Relaxed crystal structures

GdHSe (P-6m2), relaxed in PBE:
{"group": "P-6m2", "cell": {"a": 3.89, "c": 3.954}, "sites": [["Gd", "1a", 0, 0, 0], ["Se", "1d", "1/3", "2/3", 0.5], ["H", "1e", "2/3", "1/3", 0]]}

Gd4N2Se3 (C2/m), relaxed in PBE:
{"group": "C2/m", "cell": {"a": 13.487, "b": 3.984, "c": 10.433, "beta": 130.18}, "sites": [["Gd", "4i", 0.1151, 0, 0.361], ["Gd", "4i", 0.7081, 0, 0.1499], ["N", "4i", 0.7125, 0, 0.3618], ["Se", "2a", 0, 0, 0], ["Se", "4i", 0.3934, 0, 0.2293]]}

Gd3CHSe2 (R3m), relaxed in PBE:
{"group": "R3m", "cell": {"a": 3.845, "c": 31.924}, "sites": [["C", "3a", 0, 0, 0], ["Gd", "3a", 0, 0, 0.7092], ["Se", "3a", 0, 0, 0.4374], ["Gd", "3a", 0, 0, 0.1659], ["H", "3a", 0, 0, 0.8338], ["Se", "3a", 0, 0, 0.5619], ["Gd", "3a", 0, 0, 0.2911]]}

Gd2CSe (P63mc), relaxed in PBE:
{"group": "P6_3mc", "cell": {"a": 3.785, "c": 13.509}, "sites": [["C", "2b", "1/3", "2/3", 0], ["Gd", "2b", "2/3", "1/3", 0.103], ["Se", "2b", "1/3", "2/3", 0.2531], ["Gd", "2a", 0, 0, 0.4]]}

Gd2CSe (R-3m), relaxed in PBE:
{"group": "R-3m", "cell": {"a": 3.783, "c": 40.563}, "sites": [["C", "3a", 0, 0, 0], ["C", "3b", 0, 0, 0.5], ["Gd", "6c", 0, 0, 0.2997], ["Se", "6c", 0, 0, 0.416], ["Gd", "6c", 0, 0, 0.1327]]}
